Relaxed surfaces of ThPd2Zn9 (I41/amd)

Miller indices refer to the conventional cell with roughly a = 10.6 Å, c = 6.9 Å. A slab's termination, or an adsorbate's site, needn't be the most stable one. Unless it was free, the lattice is the bulk crystal's, which may come from another functional.

A (110) slab (16 Pd, 8 Th and 72 Zn atoms), relaxed in RPBE:
96
Lattice="6.9685 0 0 0 15.2168 0 0 0 30.8368" pbc="T T F"
Zn 4.355 13.315 7.903
Zn 5.668 0.474 8.218
Zn 3.043 10.939 8.218
Th 0.871 13.315 8.2
Zn 1.186 1.183 8.769
Zn 6.278 3.032 8.752
Zn 2.433 8.381 8.752
Zn 0.556 10.23 8.769
Zn 3.75 2.354 9.083
Zn 4.96 9.059 9.083
Pd 5.409 11.544 9.459
Pd 3.301 15.086 9.459
Pd 1.554 3.5 9.988
Pd 0.188 7.912 9.988
Zn 6.564 5.254 10.213
Zn 2.146 6.158 10.213
Zn 2.997 12.534 10.342
Zn 5.714 14.095 10.342
Zn 4.002 4.395 10.731
Zn 4.709 7.017 10.731
Zn 0.499 11.956 11.036
Zn 1.243 14.673 11.036
Zn 2.601 1.77 11.719
Th 6.09 1.949 11.705
Th 2.62 9.464 11.705
Zn 6.109 9.642 11.719
Zn 4.785 11.978 12.124
Zn 3.926 14.651 12.124
Zn 1.188 4.411 12.41
Zn 0.554 7.002 12.41
Zn 5.666 5.132 12.869
Zn 3.045 6.281 12.869
Zn 2.296 12.584 12.933
Zn 6.415 14.045 12.933
Pd 3.535 3.7 13.366
Pd 5.176 7.712 13.366
Pd 6.934 11.563 13.625
Pd 1.776 15.067 13.625
Zn 4.023 1.184 14.103
Zn 1.288 2.466 14.119
Zn 0.454 8.947 14.119
Zn 4.688 10.228 14.103
Zn 5.762 3.225 14.716
Zn 2.948 8.187 14.716
Zn 6.519 0.582 14.87
Zn 2.192 10.831 14.87
Zn 4.355 5.706 15.309
Th 4.355 13.315 15.376
Th 0.871 5.706 15.461
Zn 0.871 13.315 15.527
Zn 3.035 3.222 15.967
Zn 5.676 8.19 15.967
Zn 2.278 0.579 16.121
Zn 6.433 10.834 16.121
Zn 4.772 1.338 16.717
Zn 0.539 2.62 16.734
Zn 1.204 8.793 16.734
Zn 3.939 10.074 16.717
Pd 5.261 3.954 17.212
Pd 3.45 7.458 17.212
Pd 0.051 0.104 17.471
Pd 1.691 11.309 17.471
Zn 2.93 4.976 17.904
Zn 5.78 6.437 17.904
Zn 6.529 12.74 17.968
Zn 2.182 13.889 17.968
Zn 4.038 12.019 18.427
Zn 4.672 14.61 18.427
Zn 0.442 4.37 18.713
Zn 1.3 7.043 18.713
Th 2.606 1.855 19.131
Zn 6.086 2.034 19.118
Zn 2.625 9.379 19.118
Th 6.105 9.557 19.131
Zn 4.727 4.348 19.801
Zn 3.983 7.065 19.801
Zn 1.225 12.004 20.106
Zn 0.517 14.626 20.106
Zn 2.229 4.926 20.494
Zn 6.481 6.487 20.494
Zn 5.631 12.863 20.624
Zn 3.08 13.767 20.624
Pd 5.038 0.304 20.849
Pd 3.672 11.109 20.849
Pd 6.786 3.935 21.378
Pd 1.925 7.477 21.378
Zn 0.266 1.45 21.754
Zn 1.476 9.962 21.754
Zn 2.793 0.772 22.085
Zn 4.671 2.621 22.068
Zn 4.04 8.791 22.068
Zn 5.917 10.64 22.085
Zn 2.183 3.331 22.618
Th 4.355 5.706 22.636
Zn 6.527 8.082 22.618
Zn 0.871 5.706 22.933

A (110) slab with H added as an adsorbate (1 H, 16 Pd, 8 Th and 72 Zn atoms), relaxed in RPBE with the first 50 atoms held:
97
Lattice="6.9685 0 0 0 15.2168 0 0 0 30.8368" pbc="T T F"
Zn 4.355 13.315 6.653
Zn 5.668 0.474 6.968
Zn 3.043 10.939 6.968
Th 0.871 13.315 6.95
Zn 1.186 1.183 7.519
Zn 6.278 3.032 7.502
Zn 2.433 8.381 7.502
Zn 0.556 10.23 7.519
Zn 3.75 2.354 7.833
Zn 4.96 9.059 7.833
Pd 5.409 11.544 8.209
Pd 3.301 15.086 8.209
Pd 1.554 3.5 8.738
Pd 0.188 7.912 8.738
Zn 6.564 5.254 8.963
Zn 2.146 6.158 8.963
Zn 2.997 12.534 9.092
Zn 5.714 14.095 9.092
Zn 4.002 4.395 9.481
Zn 4.709 7.017 9.481
Zn 0.499 11.956 9.786
Zn 1.243 14.673 9.786
Zn 2.601 1.77 10.469
Th 6.09 1.949 10.455
Th 2.62 9.464 10.455
Zn 6.109 9.642 10.469
Zn 4.785 11.978 10.874
Zn 3.926 14.651 10.874
Zn 1.188 4.411 11.16
Zn 0.554 7.002 11.16
Zn 5.666 5.132 11.619
Zn 3.045 6.281 11.619
Zn 2.296 12.584 11.683
Zn 6.415 14.045 11.683
Pd 3.535 3.7 12.116
Pd 5.176 7.712 12.116
Pd 6.934 11.563 12.375
Pd 1.776 15.067 12.375
Zn 4.023 1.184 12.853
Zn 1.288 2.466 12.869
Zn 0.454 8.947 12.869
Zn 4.688 10.228 12.853
Zn 5.762 3.225 13.466
Zn 2.948 8.187 13.466
Zn 6.519 0.582 13.62
Zn 2.192 10.831 13.62
Zn 4.355 5.706 14.059
Th 4.355 13.315 14.126
Th 0.871 5.706 14.211
Zn 0.871 13.315 14.277
Zn 3.032 3.219 14.725
Zn 5.672 8.182 14.712
Zn 2.276 0.579 14.879
Zn 6.431 10.827 14.865
Zn 4.772 1.343 15.476
Zn 0.543 2.619 15.483
Zn 1.197 8.791 15.476
Zn 3.944 10.07 15.46
Pd 5.261 3.959 15.946
Pd 3.442 7.462 15.962
Pd 1.696 11.309 16.2
Pd 0.057 0.12 16.261
Zn 5.773 6.441 16.646
Zn 2.922 4.979 16.653
Zn 6.536 12.738 16.712
Zn 2.182 13.885 16.723
Zn 4.662 14.597 17.146
Zn 4.042 12.004 17.178
Zn 0.447 4.389 17.431
Zn 1.296 7.043 17.465
Th 2.592 1.885 17.926
Zn 6.079 2.044 17.878
Zn 2.609 9.375 17.851
Th 6.096 9.54 17.875
Zn 4.753 4.403 18.516
Zn 3.958 7.066 18.565
Zn 1.237 11.945 18.838
Zn 0.593 14.571 18.899
Zn 2.221 4.951 19.238
Zn 6.457 6.491 19.229
Zn 5.666 12.786 19.353
Zn 3.125 13.687 19.36
Pd 5.12 0.195 19.563
Pd 3.674 11.05 19.599
Pd 6.842 3.899 20.074
Pd 1.895 7.458 20.158
Zn 0.288 1.402 20.528
Zn 1.467 9.941 20.538
Zn 4.72 2.554 20.563
Zn 2.848 0.657 20.768
Zn 4.008 8.75 20.864
Zn 5.9 10.599 20.854
Zn 2.181 3.239 21.247
Th 4.297 5.631 21.408
Zn 6.475 8.087 21.398
Zn 0.673 5.748 21.64
H 2.95 4.123 22.526
